Relaxed structures: P4/mmm TiAl(101) on P4/nmm InBi(001)

7 cells of TiAl(101) on 4 of InBi(001), with [10-1] along [100]; the film is strained by −0.9% and −1.4% in the plane and +0.5% along its normal. The learned potential PET-MAD placed the film on the substrate, for up to three pairs of terminations. DFT then relaxed up to 6 Å on each side of the interface, with the rest of the substrate held and the rest of the film rigid, and the same atoms of each slab alone.

The interface (35 Al, 24 Bi, 24 In and 35 Ti atoms), relaxed in r2SCAN+rVV10:
118
Lattice="4.8673 0 0 0 19.4693 0 0 0 40.32" pbc="T T F"
Bi 0.013 2.441 7.323
Bi 0.013 7.308 7.323
Bi 0.013 12.176 7.323
Bi 0.013 17.043 7.323
In 0.002 0.005 9.112
In 2.447 2.437 9.109
In 0.002 4.872 9.112
In 2.447 7.305 9.109
In 0.002 9.74 9.112
In 2.447 12.172 9.109
In 0.002 14.607 9.112
In 2.447 17.039 9.109
Bi 2.433 0.004 10.995
Bi 2.433 4.871 10.995
Bi 2.433 9.739 10.995
Bi 2.433 14.606 10.995
Bi 0 2.434 12.319
Bi 0 7.301 12.319
Bi 0 12.168 12.319
Bi 0 17.036 12.319
In 0 0 14.216
In 2.434 2.434 14.216
In 0 4.867 14.216
In 2.434 7.301 14.216
In 0 9.735 14.216
In 2.434 12.168 14.216
In 0 14.602 14.216
In 2.434 17.036 14.216
Bi 2.434 0 16.113
Bi 2.434 4.867 16.113
Bi 2.434 9.735 16.113
Bi 2.434 14.602 16.113
Bi 0.086 7.13 17.39
Bi 0.116 12.167 17.361
Bi 0.088 17.202 17.392
Bi 0.813 2.436 18.426
In 2.47 7.599 19.117
In 2.474 16.747 19.122
In 4.63 9.757 19.236
In 2.476 12.17 19.224
In 4.635 14.58 19.235
In 4.307 0.023 19.419
In 4.307 4.848 19.421
In 2.249 2.438 21.061
Bi 1.841 5.542 21.235
Bi 2.049 9.924 21.193
Bi 2.055 14.419 21.191
Bi 1.84 18.804 21.237
Ti 2.577 1.054 23.647
Al 0.112 2.44 23.552
Ti 2.577 3.826 23.646
Al 0.122 8.017 23.632
Ti 2.582 12.175 23.587
Al 0.122 16.332 23.631
Al 0.086 5.234 23.706
Ti 2.587 6.648 23.742
Al 0.114 10.8 23.675
Al 0.114 13.55 23.675
Ti 2.587 17.701 23.744
Al 0.086 19.116 23.706
Ti 2.605 9.409 23.826
Ti 2.604 14.94 23.825
Ti 0.974 1.057 25.971
Al 3.425 2.44 25.954
Ti 0.974 3.823 25.971
Al 3.423 5.21 25.993
Ti 0.976 6.605 26.005
Al 3.433 7.996 26.025
Ti 0.955 9.402 26.017
Al 3.446 10.815 26
Ti 1.033 12.175 25.99
Al 3.446 13.535 26
Ti 0.955 14.948 26.017
Al 3.433 16.353 26.025
Ti 0.976 17.744 26.006
Al 3.423 19.14 25.993
Ti 4.302 1.049 28.312
Al 1.868 2.44 28.312
Ti 4.302 3.831 28.312
Al 1.868 5.221 28.312
Ti 4.302 6.612 28.312
Al 1.868 8.003 28.312
Ti 4.302 9.393 28.312
Al 1.868 10.784 28.312
Ti 4.302 12.175 28.312
Al 1.868 13.565 28.312
Ti 4.302 14.956 28.312
Al 1.868 16.347 28.312
Ti 4.302 17.737 28.312
Al 1.868 19.128 28.312
Ti 2.718 1.048 30.609
Al 0.284 2.44 30.636
Ti 2.718 3.829 30.609
Al 0.284 5.221 30.636
Ti 2.718 6.61 30.609
Al 0.284 8.002 30.636
Ti 2.718 9.392 30.609
Al 0.284 10.784 30.636
Ti 2.718 12.173 30.609
Al 0.284 13.565 30.636
Ti 2.718 14.954 30.609
Al 0.284 16.346 30.636
Ti 2.718 17.736 30.609
Al 0.284 19.128 30.636
Ti 1.129 1.046 32.902
Ti 1.129 3.827 32.902
Ti 1.129 6.608 32.902
Ti 1.129 9.39 32.902
Ti 1.129 12.171 32.902
Ti 1.129 14.952 32.902
Ti 1.129 17.734 32.902
Al 3.579 2.434 33.033
Al 3.579 5.216 33.033
Al 3.579 7.997 33.033
Al 3.579 10.778 33.033
Al 3.579 13.56 33.033
Al 3.579 16.341 33.033
Al 3.579 19.122 33.033

The strained slab of P4/mmm TiAl(101) alone (35 Al and 35 Ti atoms), relaxed in r2SCAN+rVV10:
70
Lattice="4.8673 0 0 0 19.4693 0 0 0 23.04" pbc="T T F"
Al 0.102 2.442 6.82
Al 0.102 5.224 6.821
Al 0.102 8.005 6.82
Al 0.102 10.786 6.82
Al 0.102 13.568 6.82
Al 0.102 16.349 6.82
Al 0.102 19.13 6.821
Ti 2.547 1.052 6.953
Ti 2.547 3.833 6.953
Ti 2.547 6.615 6.953
Ti 2.547 9.396 6.952
Ti 2.547 12.177 6.953
Ti 2.547 14.959 6.952
Ti 2.547 17.739 6.953
Ti 0.972 1.053 9.209
Al 3.415 2.443 9.197
Ti 0.972 3.834 9.209
Al 3.415 5.225 9.197
Ti 0.972 6.615 9.208
Al 3.415 8.006 9.197
Ti 0.972 9.397 9.209
Al 3.415 10.787 9.197
Ti 0.972 12.178 9.208
Al 3.415 13.569 9.197
Ti 0.972 14.96 9.208
Al 3.415 16.35 9.197
Ti 0.972 17.741 9.208
Al 3.415 19.131 9.197
Ti 4.274 1.053 11.518
Al 1.841 2.444 11.518
Ti 4.274 3.835 11.518
Al 1.841 5.225 11.518
Ti 4.274 6.616 11.518
Al 1.841 8.007 11.518
Ti 4.274 9.397 11.518
Al 1.841 10.788 11.518
Ti 4.274 12.179 11.518
Al 1.841 13.569 11.518
Ti 4.274 14.96 11.518
Al 1.841 16.351 11.518
Ti 4.274 17.741 11.518
Al 1.841 19.132 11.518
Ti 2.691 1.052 13.815
Al 0.257 2.444 13.842
Ti 2.691 3.833 13.815
Al 0.257 5.225 13.842
Ti 2.691 6.614 13.815
Al 0.257 8.007 13.842
Ti 2.691 9.396 13.815
Al 0.257 10.788 13.842
Ti 2.691 12.177 13.815
Al 0.257 13.569 13.842
Ti 2.691 14.958 13.815
Al 0.257 16.351 13.842
Ti 2.691 17.74 13.815
Al 0.257 19.132 13.842
Ti 1.102 1.05 16.108
Ti 1.102 3.831 16.108
Ti 1.102 6.612 16.108
Ti 1.102 9.394 16.108
Ti 1.102 12.175 16.108
Ti 1.102 14.956 16.108
Ti 1.102 17.738 16.108
Al 3.551 2.438 16.238
Al 3.551 5.22 16.238
Al 3.551 8.001 16.238
Al 3.551 10.783 16.238
Al 3.551 13.564 16.238
Al 3.551 16.345 16.238
Al 3.551 19.127 16.238
